Relaxed structures from a DFT study of these cases:
- an O vacancy with 2 N in place of 2 O beside it near the interface of amorphous Al2O3 on amorphous InGa3Zn2O8
- an O vacancy near the interface of amorphous Al2O3 on amorphous InGa3Zn2O8

They can include metastable forms and reference structures, such as a clean host or a free molecule. Learned potentials proposed many of the starting structures, and made any amorphous part.

A periodic cell (Al52Ga30In10N2O155Zn20, charge +4), relaxed in r2SCAN:
269
Lattice="11 0 0 0 11 0 0 0 25.3497" pbc="T T T"
Ga 8.374 3.871 0.215
O 7.882 9.396 0.216
O 0.306 9.924 0.291
In 2.535 3.896 0.414
Zn 7.512 0.327 0.675
Zn 3.647 0.677 0.661
O 5.632 7.189 0.695
Ga 5.561 5.221 0.927
Ga 9.601 9.111 0.91
Ga 3.468 7.326 0.975
O 8.969 5.439 1.125
O 5.827 3.186 1.194
O 3.708 5.457 1.161
In 10.994 6.199 1.218
O 1.545 7.723 1.195
O 8.964 2.804 1.641
O 0.402 1.03 1.75
O 3.02 2.288 1.659
Zn 10.904 2.902 1.659
O 3.304 10.128 1.736
Zn 1.468 9.667 1.895
O 6.253 0.331 2.178
O 8.975 10.549 2.166
O 0.787 4.473 2.302
O 9.854 7.796 2.297
Ga 5.982 2.071 2.597
Zn 8.307 6.412 2.689
O 6.018 5.467 2.772
O 3.956 7.814 2.751
Ga 10.322 0.394 3.084
O 7.256 7.985 3.095
Zn 8.578 3.691 3.243
Ga 5.633 7.238 3.282
Ga 2.764 1.982 3.421
Ga 3.862 9.896 3.445
In 7.278 9.992 3.448
O 0.349 9.819 3.571
O 4.593 2.535 3.835
Zn 4.696 4.575 3.814
O 0.867 6.707 3.897
Ga 10.643 8.081 3.949
O 7.185 2.417 3.995
Ga 1.207 4.809 4.056
O 2.836 0.341 4.162
Zn 2.731 7.122 4.172
O 9.974 1.755 4.302
O 8.694 5.247 4.265
O 5.409 9.817 4.443
O 1.693 2.922 4.557
O 3.06 5.21 4.656
O 2.917 8.867 4.962
O 5.224 7.176 5.127
Zn 1.554 10.277 5.074
O 8.455 10.651 5.089
Ga 8.286 1.507 5.197
Ga 5.465 2.477 5.501
O 5.824 4.281 5.588
O 9.999 8.031 5.652
Zn 10.685 2.871 5.788
O 0.472 4.664 5.814
Ga 4.57 8.765 5.875
In 7.733 5.023 6.11
O 6.643 1.29 6.328
Zn 4.702 5.849 6.372
O 8.747 2.876 6.462
In 2.399 3.832 6.456
Zn 10.667 6.295 6.508
O 3.979 2.363 6.663
O 0.535 10.27 6.684
In 9.003 9.529 6.762
O 4.379 10.352 6.966
O 6.984 9.17 7.309
Ga 6.144 10.78 7.287
O 0.88 2.396 7.448
O 9.081 5.784 7.439
Zn 1.609 0.597 7.501
O 1.222 6.986 7.477
O 4.104 7.867 7.629
O 3.579 5.007 7.737
O 6.242 5.915 7.651
Ga 0.735 8.685 7.719
In 7.861 2.187 8.3
O 8.769 0.283 8.387
Ga 4.316 1.845 8.371
O 10.023 8.778 8.469
Ga 3.659 9.516 8.511
Zn 2.737 6.569 8.662
In 6.075 7.709 8.73
O 5.943 0.98 8.771
O 2.976 0.72 8.869
Ga 5.348 4.748 8.897
O 1.891 9.405 8.932
O 7.037 3.897 9.124
Zn 8.666 5.06 9.117
Ga 0.289 2.655 9.188
O 9.549 3.168 9.5
O 4.428 3.202 9.601
O 5.087 9.345 9.665
O 1.482 3.931 9.84
Ga 9.392 7.886 9.913
O 4.79 6.186 9.981
O 7.653 7.402 10.023
Ga 9.453 10.982 10.057
O 0.077 0.987 10.178
Zn 1.739 10.941 10.255
Zn 5.435 10.995 10.386
O 9.808 6.149 10.5
O 1.958 6.87 10.576
Ga 3.011 3.332 10.723
O 8.082 0.948 11.145
O 9.754 9.438 11.055
In 0.616 5.397 11.183
O 2.809 9.844 11.372
O 2.449 1.803 11.598
In 9.169 2.75 11.56
Zn 7.89 6.246 11.666
Ga 4.507 6.26 11.793
Ga 2.168 8.229 11.823
O 3.619 4.54 12.042
O 5.218 0.786 12.061
O 0.004 3.503 12.133
O 7.981 4.302 12.266
O 6.149 6.794 12.442
Zn 3.428 0.22 12.56
Ga 6.96 0.721 12.609
Ga 0.893 1.616 12.683
O 3.531 7.454 12.861
Ga 9.921 9.034 12.891
O 8.565 7.779 12.989
O 0.645 8.272 13.002
O 10.055 1.293 13.095
O 0.555 5.637 13.314
O 1.705 0.114 13.523
Ga 6.85 8.146 13.52
Zn 3.227 3.694 13.622
O 6.895 10.178 13.696
Al 0.166 4.058 13.948
O 1.48 2.802 14.009
Al 7.911 4.155 13.986
N 6.819 2.292 14.093
Al 0.667 7.052 14.319
O 9.842 9.944 14.496
O 9.511 3.764 14.618
Al 3.759 7.545 14.671
O 7.505 5.657 14.785
Ga 9.844 0.768 14.866
N 6.069 1.808 14.974
O 4.247 5.78 14.974
O 5.835 7.745 15.03
O 3.438 9.355 15.001
Al 2.054 10.526 15.133
O 2.131 6.895 15.221
Al 6.725 10.894 15.314
O 10.346 7.269 15.444
O 3.362 3.495 15.525
Al 5.877 5.948 15.643
O 0.89 4.346 15.757
Al 2.626 5.265 15.842
O 8.261 0.467 15.937
Al 1.601 2.555 15.875
Al 8.71 6.603 15.897
O 2.478 1.017 15.988
O 10.77 1.916 16.029
O 8.312 8.379 16.087
Al 10.076 8.981 16.081
O 0.773 9.73 16.076
Al 4.884 2.928 16.254
O 5.833 9.918 16.403
Al 9.887 3.553 16.464
O 5.927 4.298 16.476
Al 4.173 9.408 16.652
Al 6.668 8.341 16.798
O 9.089 5.168 16.886
O 8.175 2.882 16.999
O 4.266 7.71 17.025
O 6.915 6.503 17.102
Al 7.448 4.462 17.398
Al 8.108 1.237 17.588
O 4.521 1.98 17.618
O 2.739 5.369 17.578
O 3.044 10.246 17.582
O 1.754 2.659 17.758
Al 1.319 9.677 17.8
Al 2.871 1.064 17.911
O 10.349 9.155 18.082
O 10.474 3.502 18.204
Al 3.062 7.043 18.157
O 1.581 7.998 18.207
O 6.679 0.598 18.34
Al 1.406 4.401 18.405
O 9.56 0.851 18.48
Al 0.11 1.849 18.534
O 0.289 5.761 18.545
O 6.993 8.604 18.504
O 1.101 0.287 18.554
Al 9.641 5.104 18.976
Al 7.422 6.904 18.98
O 9.175 6.918 19.012
Al 10.947 7.463 18.951
O 7.668 4.867 19.082
Al 5.322 1.567 19.216
Al 9.632 10.285 19.353
O 3.58 0.985 19.627
O 4.804 9.393 19.596
Al 6.512 10.031 19.569
O 3.619 6.82 19.782
O 6.146 2.941 20.106
O 2.053 4.302 20.097
O 6.107 6.487 20.09
O 0.652 1.954 20.234
O 8.163 10.202 20.247
Al 1.148 0.206 20.484
Al 6.274 4.734 20.548
O 5.857 0.494 20.64
Al 5.025 7.882 20.604
O 2.245 9.788 20.559
O 9.948 4.754 20.677
O 0.355 7.513 20.667
Al 3.919 10.513 20.668
O 10.631 10.34 20.759
Al 3.106 5.546 20.87
Al 1.461 3.072 21.269
O 4.528 4.62 21.384
O 6.43 8.77 21.388
Al 6.735 1.845 21.494
Al 1.874 8.204 21.543
Al 0.209 5.859 21.579
O 3.744 8.261 21.869
Al 7.803 9.661 21.905
O 8.411 2.388 21.952
O 7.333 4.914 22.023
O 1.963 6.305 21.964
Al 9.015 4.245 22.141
O 1.156 0.458 22.268
O 2.835 2.48 22.251
O 0.561 4.03 22.4
O 4.052 10.97 22.47
Al 10.783 10.223 22.597
Al 4.274 3.418 22.668
O 9.259 9.088 22.719
O 5.764 2.485 22.839
O 9.915 6.048 22.785
O 7.261 0.161 22.851
O 0.967 8.876 23.036
Al 2.627 0.858 23.052
Al 6.698 5.785 23.44
O 5.133 6.43 23.362
Al 8.618 1.447 23.473
Al 9.368 7.498 23.548
Al 4.316 7.932 23.479
Al 5.519 10.837 23.5
O 10.095 0.517 23.873
O 9.365 3.744 23.933
O 7.691 7.145 24.015
Al 0.126 4 24.074
O 5.528 9.155 24.071
O 4.148 3.506 24.427
O 2.997 8.038 24.636
O 2.202 0.571 24.698
Al 5.8 2.615 24.758
O 6.718 4.591 24.81
Al 1.166 8.414 24.781
O 5.24 0.87 24.902
O 7.63 1.956 24.871
O 1.01 5.201 24.991
O 10.379 7.731 24.986
Al 6.682 8.212 25.049
O 0.605 2.629 25.085
Al 0.497 0.779 25.229

A periodic cell (Al52Ga30In10N2O155Zn20, charge +3, net moment 1 μB), relaxed in r2SCAN:
269
Lattice="11 0 0 0 11 0 0 0 25.3497" pbc="T T T"
Ga 8.373 3.861 0.212
O 7.87 9.394 0.231
O 0.279 9.927 0.277
In 2.526 3.907 0.409
Zn 7.497 0.327 0.692
Zn 3.629 0.698 0.652
Ga 5.565 5.206 0.933
O 5.762 7.181 0.876
Ga 9.583 9.107 0.926
Ga 3.346 7.316 0.999
O 3.707 5.479 1.134
O 5.797 3.163 1.189
O 8.941 5.423 1.168
In 10.95 6.188 1.217
O 1.477 7.734 1.205
O 8.97 2.785 1.624
Zn 10.912 2.899 1.647
O 0.383 1.02 1.734
O 2.992 2.302 1.661
O 3.28 10.159 1.739
Zn 1.442 9.719 1.881
O 6.241 0.321 2.2
O 8.956 10.546 2.181
O 0.774 4.477 2.304
O 9.839 7.795 2.319
Ga 5.974 2.07 2.607
Zn 8.303 6.406 2.746
O 3.91 7.837 2.725
O 6.013 5.413 2.787
Ga 10.301 0.408 3.083
Ga 5.619 7.225 3.126
Zn 8.598 3.675 3.233
O 7.263 7.964 3.232
Ga 2.758 1.997 3.426
Ga 3.84 9.902 3.445
In 7.267 9.983 3.48
O 0.338 9.836 3.564
O 4.586 2.529 3.849
Zn 4.715 4.583 3.882
O 0.891 6.712 3.909
O 7.195 2.423 3.977
Ga 10.668 8.085 3.957
Ga 1.195 4.806 4.062
O 2.835 0.355 4.165
Zn 2.774 7.1 4.221
O 9.956 1.771 4.298
O 8.709 5.213 4.29
O 5.383 9.841 4.471
O 1.668 2.909 4.562
O 3.04 5.17 4.665
O 5.105 7.138 5.025
O 2.888 8.882 4.964
Zn 1.538 10.309 5.066
O 8.465 10.651 5.105
Ga 8.264 1.506 5.194
Ga 5.419 2.454 5.531
O 5.822 4.247 5.633
O 10.06 8.062 5.68
Zn 10.669 2.864 5.812
O 0.462 4.661 5.817
Ga 4.555 8.741 5.844
In 7.754 4.965 6.136
O 6.613 1.257 6.293
Zn 4.72 5.868 6.393
O 8.724 2.846 6.484
In 2.385 3.819 6.468
Zn 10.683 6.299 6.518
O 3.945 2.317 6.69
O 0.524 10.309 6.676
In 9.034 9.562 6.797
O 4.329 10.33 7.021
O 7.003 9.185 7.318
Ga 6.107 10.766 7.258
O 0.843 2.402 7.447
O 9.108 5.761 7.442
O 1.277 6.991 7.449
Zn 1.64 0.607 7.505
O 6.279 5.901 7.639
O 4.174 7.791 7.579
O 3.591 4.983 7.739
Ga 0.757 8.688 7.652
Ga 4.303 1.842 8.416
In 7.9 2.161 8.355
O 8.846 0.283 8.454
O 10.075 8.743 8.456
Ga 3.714 9.35 8.512
Zn 2.726 6.487 8.684
In 6.166 7.676 8.74
O 5.933 0.949 8.755
O 1.943 9.475 8.818
Ga 5.425 4.748 8.923
O 2.8 1.008 8.994
O 7.116 3.906 9.127
Zn 8.768 5.053 9.148
Ga 0.365 2.637 9.229
O 9.611 3.146 9.514
O 4.527 3.216 9.617
O 5.121 9.264 9.673
O 1.548 3.937 9.845
Ga 9.466 7.89 9.934
O 4.849 6.178 9.997
O 7.729 7.396 10.04
Ga 9.458 0.039 10.17
Zn 1.725 10.868 10.221
O 0.138 1.013 10.331
Zn 5.521 10.915 10.373
O 9.892 6.152 10.493
O 1.978 6.894 10.559
Ga 3.101 3.386 10.72
O 8.053 0.996 11.141
O 9.813 9.451 11.067
In 0.678 5.387 11.21
O 2.831 9.83 11.325
In 9.158 2.789 11.582
Zn 7.918 6.277 11.738
Ga 4.545 6.258 11.833
Ga 2.199 8.225 11.848
O 2.607 2.009 11.86
O 5.208 0.738 11.989
O 0.027 3.494 12.12
O 3.624 4.588 12.073
O 8.021 4.353 12.291
O 6.169 6.894 12.427
Zn 3.438 0.219 12.531
Ga 0.854 1.611 12.648
Ga 6.899 0.878 12.661
O 3.553 7.469 12.879
Ga 9.947 9.049 12.912
O 8.575 7.819 13.004
O 0.668 8.261 13.003
O 10.013 1.297 13.085
O 0.556 5.625 13.319
O 1.68 0.087 13.447
Zn 3.18 3.389 13.492
Ga 6.853 8.263 13.511
O 6.895 10.242 13.691
N 6.843 2.337 14.019
Al 7.865 4.046 14.01
Al 0.149 4.053 13.961
O 1.362 2.736 14.057
Al 0.69 7.038 14.32
O 9.876 9.967 14.501
O 9.515 3.764 14.628
Al 3.772 7.543 14.709
O 7.516 5.61 14.781
Ga 9.79 0.802 14.864
N 5.981 1.792 14.957
O 4.28 5.796 14.981
O 5.867 7.76 15.023
O 3.419 9.374 14.965
Al 2.017 10.523 15.073
O 2.146 6.863 15.212
Al 6.663 0.031 15.295
O 3.347 3.473 15.449
O 10.363 7.265 15.426
Al 5.904 5.929 15.62
O 0.865 4.332 15.783
Al 2.679 5.218 15.79
Al 8.726 6.584 15.841
O 8.262 0.441 15.949
Al 1.574 2.541 15.877
O 2.44 0.988 15.969
O 10.738 1.893 16.085
Al 4.908 2.875 16.142
O 8.333 8.354 16.057
Al 10.08 8.981 16.069
O 0.793 9.701 16.065
O 5.825 9.954 16.363
Al 9.905 3.576 16.461
O 5.917 4.282 16.465
Al 4.165 9.451 16.602
Al 6.673 8.368 16.711
O 9.091 5.191 16.899
O 8.2 2.904 17.005
O 4.213 7.746 16.963
O 6.891 6.513 17.092
Al 7.434 4.467 17.377
O 2.727 5.366 17.543
Al 8.122 1.256 17.55
O 4.5 2.005 17.577
O 3.074 10.256 17.61
O 1.75 2.645 17.748
Al 1.339 9.684 17.78
Al 2.874 1.077 17.885
Al 3.047 7.043 18.114
O 10.332 9.163 18.07
O 10.491 3.519 18.21
O 1.571 8.007 18.205
O 6.672 0.646 18.305
Al 1.383 4.405 18.362
O 6.971 8.651 18.428
O 1.091 0.277 18.55
O 9.526 0.85 18.516
Al 0.097 1.84 18.511
O 0.278 5.78 18.558
Al 7.4 6.943 18.914
Al 10.931 7.484 18.935
Al 9.618 5.126 18.958
O 9.153 6.942 19.01
O 7.651 4.879 19.067
Al 5.298 1.632 19.178
Al 6.514 10.136 19.416
Al 9.593 10.265 19.352
O 3.586 1.011 19.613
O 3.612 6.844 19.75
O 4.874 9.414 19.676
O 6.105 2.997 20.092
O 2.051 4.299 20.063
O 6.109 6.529 20.058
O 0.643 1.947 20.221
O 8.102 10.101 20.238
Al 1.13 0.2 20.472
Al 6.277 4.786 20.52
O 5.876 0.546 20.605
O 2.265 9.802 20.57
O 9.914 4.768 20.668
O 0.333 7.546 20.656
Al 5.04 7.895 20.651
Al 3.933 10.558 20.659
Al 3.085 5.565 20.826
O 10.601 10.345 20.752
Al 1.45 3.081 21.24
O 4.518 4.686 21.405
Al 6.696 1.908 21.467
Al 0.177 5.879 21.543
Al 1.865 8.202 21.534
O 6.373 8.625 21.648
O 1.928 6.295 21.926
O 3.719 8.195 21.9
Al 7.743 9.601 21.912
O 8.374 2.386 21.966
O 7.309 4.939 22.025
Al 8.998 4.266 22.145
O 2.827 2.486 22.231
O 1.144 0.448 22.261
O 0.538 4.024 22.381
O 4.058 10.966 22.468
Al 10.759 10.215 22.583
Al 4.252 3.45 22.662
O 9.238 9.084 22.713
O 5.744 2.517 22.832
O 9.903 6.069 22.766
O 7.233 0.109 22.874
Al 2.619 0.861 23.035
O 0.946 8.87 23.031
Al 8.557 1.377 23.45
Al 6.684 5.784 23.464
Al 9.344 7.501 23.544
Al 4.299 7.923 23.515
Al 5.506 10.791 23.527
O 5.11 6.412 23.568
O 10.071 0.509 23.854
O 9.352 3.805 23.938
Al 0.116 4.008 24.057
O 7.685 7.13 24.052
O 5.463 9.144 24.193
O 4.123 3.502 24.424
O 2.185 0.578 24.685
Al 5.787 2.613 24.748
O 2.954 8.031 24.655
O 6.714 4.566 24.819
Al 1.123 8.416 24.776
O 5.223 0.872 24.895
O 7.619 1.94 24.861
O 0.995 5.204 24.992
O 10.349 7.726 24.99
O 0.584 2.631 25.069
Al 6.674 8.189 25.093
Al 0.472 0.782 25.201

A periodic cell (Al52Ga30In10N2O155Zn20, charge +3, net moment 1 μB), relaxed in r2SCAN:
269
Lattice="11 0 0 0 11 0 0 0 25.3497" pbc="T T T"
Ga 8.373 3.87 0.213
O 7.877 9.392 0.225
O 0.298 9.919 0.289
In 2.53 3.893 0.414
Zn 7.525 0.331 0.687
Zn 3.641 0.676 0.658
O 5.648 7.185 0.754
Ga 5.557 5.216 0.931
Ga 9.595 9.104 0.916
Ga 3.441 7.319 0.984
O 8.96 5.43 1.148
O 5.814 3.178 1.193
O 3.701 5.454 1.163
In 10.982 6.191 1.225
O 1.525 7.721 1.201
O 8.962 2.793 1.63
O 0.393 1.02 1.747
O 3.007 2.284 1.662
Zn 10.903 2.893 1.657
O 3.291 10.132 1.739
Zn 1.456 9.669 1.896
O 6.253 0.325 2.176
O 8.97 10.546 2.171
O 0.779 4.465 2.306
O 9.847 7.792 2.304
Ga 5.982 2.066 2.598
Zn 8.3 6.405 2.713
O 6.009 5.454 2.781
O 3.931 7.814 2.753
Ga 10.317 0.39 3.091
O 7.252 7.976 3.124
Zn 8.586 3.681 3.237
Ga 5.618 7.236 3.256
Ga 2.758 1.978 3.425
Ga 3.843 9.889 3.449
In 7.27 9.986 3.457
O 0.343 9.814 3.577
O 4.59 2.521 3.836
Zn 4.694 4.564 3.827
O 0.869 6.701 3.895
O 7.196 2.414 3.978
Ga 10.642 8.072 3.955
Ga 1.203 4.801 4.061
O 2.819 0.335 4.165
Zn 2.733 7.114 4.199
O 9.971 1.755 4.304
O 8.694 5.229 4.274
O 5.396 9.809 4.435
O 1.688 2.917 4.561
O 3.054 5.197 4.659
O 2.903 8.87 4.973
O 5.185 7.173 5.109
Zn 1.541 10.278 5.091
O 8.466 10.642 5.087
Ga 8.275 1.498 5.196
Ga 5.445 2.461 5.511
O 5.822 4.263 5.59
O 9.987 8.014 5.651
Zn 10.673 2.868 5.803
O 0.467 4.658 5.818
Ga 4.561 8.764 5.883
In 7.733 4.997 6.122
O 6.63 1.266 6.292
Zn 4.703 5.843 6.364
O 8.737 2.856 6.468
In 2.386 3.825 6.472
Zn 10.659 6.288 6.528
O 3.967 2.359 6.671
O 0.504 10.257 6.692
In 9.019 9.529 6.771
O 4.398 10.35 6.964
O 6.999 9.16 7.31
Ga 6.164 10.773 7.29
O 9.09 5.731 7.448
Zn 1.562 0.58 7.544
O 0.868 2.391 7.461
O 1.235 6.98 7.461
O 6.234 5.915 7.638
O 4.1 7.881 7.643
O 3.579 5.011 7.731
Ga 0.735 8.671 7.736
In 7.878 2.205 8.333
O 8.749 0.278 8.406
Ga 4.316 1.832 8.377
O 10.017 8.735 8.466
Ga 3.665 9.548 8.527
Zn 2.75 6.581 8.664
In 6.074 7.702 8.734
O 5.96 0.993 8.753
O 2.99 0.683 8.854
Ga 5.332 4.746 8.893
O 1.887 9.413 8.93
O 7.019 3.911 9.123
Ga 0.273 2.671 9.205
Zn 8.593 5.152 9.171
O 9.536 3.19 9.515
O 4.412 3.198 9.593
O 5.123 9.357 9.651
O 1.493 3.934 9.831
Ga 9.395 7.882 9.938
O 4.788 6.186 9.979
O 7.683 7.26 9.967
Ga 9.408 0.019 10.1
O 0.061 0.982 10.15
Zn 1.741 10.963 10.279
Zn 5.526 10.992 10.386
O 9.851 6.171 10.537
O 1.985 6.873 10.569
Ga 3.011 3.325 10.739
O 9.711 9.445 11.057
O 8.045 0.987 11.163
In 0.646 5.397 11.185
O 2.819 9.838 11.359
O 2.417 1.776 11.551
In 9.169 2.77 11.583
Zn 7.896 6.248 11.756
Ga 4.51 6.278 11.797
Ga 2.175 8.231 11.821
O 5.186 0.801 12.012
O 3.635 4.536 12.045
O 0.023 3.508 12.129
O 8.009 4.325 12.297
O 6.138 6.898 12.409
Zn 3.442 0.217 12.555
Ga 6.887 0.886 12.677
Ga 0.906 1.631 12.695
O 3.515 7.445 12.878
Ga 9.915 9.041 12.894
O 8.544 7.806 13.004
O 0.643 8.271 12.983
O 10.073 1.302 13.087
O 0.621 5.634 13.311
O 1.718 0.118 13.51
Ga 6.824 8.26 13.506
Zn 3.301 3.725 13.66
O 6.871 10.238 13.696
Al 0.19 4.066 13.945
N 6.857 2.332 14.05
O 1.514 2.817 14.006
Al 7.883 4.036 14.019
Al 0.701 7.055 14.305
O 9.868 9.957 14.488
O 9.548 3.791 14.618
Al 3.768 7.543 14.696
O 7.507 5.6 14.78
Ga 9.815 0.788 14.858
N 5.999 1.787 14.992
O 4.256 5.77 14.963
O 5.844 7.741 15.02
O 3.433 9.363 14.986
Al 2.048 10.527 15.118
O 2.142 6.89 15.239
Al 6.676 0.019 15.31
O 10.365 7.266 15.407
O 3.364 3.499 15.555
Al 5.893 5.92 15.626
O 0.891 4.343 15.776
Al 8.73 6.58 15.825
Al 1.618 2.557 15.874
Al 2.641 5.255 15.858
O 8.284 0.432 15.95
O 2.469 1.004 15.994
O 10.778 1.914 16.03
O 8.334 8.346 16.055
Al 10.079 8.979 16.06
O 0.787 9.714 16.073
Al 4.932 2.861 16.189
Al 9.922 3.58 16.45
O 5.837 9.936 16.373
O 5.921 4.284 16.481
Al 4.179 9.429 16.625
Al 6.681 8.353 16.727
O 9.102 5.194 16.889
O 8.215 2.903 16.987
O 4.231 7.725 16.991
O 6.895 6.507 17.092
Al 7.452 4.469 17.373
Al 8.132 1.256 17.55
O 4.513 1.991 17.612
O 2.725 5.382 17.594
O 3.068 10.246 17.603
O 1.756 2.653 17.762
Al 1.33 9.683 17.792
Al 2.881 1.073 17.904
O 10.339 9.162 18.076
O 10.495 3.517 18.205
Al 3.057 7.058 18.154
O 1.574 8.009 18.22
O 6.689 0.635 18.31
Al 1.384 4.404 18.398
O 6.984 8.638 18.441
O 9.547 0.858 18.504
Al 0.112 1.849 18.525
O 1.101 0.283 18.556
O 0.278 5.778 18.559
Al 7.408 6.932 18.925
Al 10.933 7.48 18.949
Al 9.624 5.124 18.967
O 9.159 6.938 19.023
O 7.667 4.87 19.065
Al 5.312 1.611 19.202
Al 6.524 10.118 19.436
Al 9.61 10.276 19.352
O 3.59 0.994 19.631
O 4.87 9.406 19.658
O 3.62 6.846 19.782
O 6.132 2.978 20.099
O 2.046 4.305 20.092
O 6.113 6.511 20.059
O 0.65 1.952 20.232
O 8.124 10.118 20.236
Al 1.139 0.203 20.48
Al 6.284 4.768 20.525
O 5.891 0.528 20.613
Al 5.052 7.889 20.65
O 2.255 9.795 20.564
O 9.933 4.761 20.672
O 0.344 7.535 20.667
Al 3.927 10.528 20.668
O 10.61 10.35 20.758
Al 3.097 5.56 20.851
Al 1.453 3.078 21.262
O 4.525 4.652 21.387
Al 6.721 1.888 21.478
Al 1.873 8.203 21.542
Al 0.192 5.873 21.561
O 6.402 8.644 21.598
O 1.945 6.301 21.95
O 3.729 8.242 21.89
Al 7.766 9.614 21.909
O 8.398 2.386 21.965
O 7.324 4.929 22.021
Al 9.012 4.262 22.147
O 2.831 2.487 22.247
O 1.153 0.451 22.266
O 0.543 4.026 22.397
O 4.063 10.975 22.465
Al 10.771 10.216 22.592
Al 4.266 3.441 22.664
O 9.25 9.085 22.718
O 5.758 2.507 22.834
O 9.905 6.063 22.771
O 7.25 0.128 22.864
Al 2.627 0.861 23.044
O 0.96 8.873 23.037
Al 6.691 5.788 23.448
O 5.115 6.414 23.443
Al 8.583 1.396 23.459
Al 4.313 7.929 23.496
Al 5.516 10.814 23.516
Al 9.353 7.5 23.55
O 10.084 0.508 23.867
O 9.358 3.787 23.941
O 7.687 7.134 24.049
Al 0.12 4 24.072
O 5.484 9.158 24.152
O 4.138 3.509 24.425
O 2.979 8.025 24.644
O 2.196 0.572 24.692
Al 5.794 2.618 24.752
O 6.714 4.581 24.815
Al 1.153 8.407 24.781
O 5.226 0.878 24.894
O 7.626 1.946 24.863
O 1.004 5.196 24.996
O 10.369 7.724 24.988
O 0.593 2.624 25.081
Al 6.671 8.204 25.076
Al 0.488 0.774 25.221
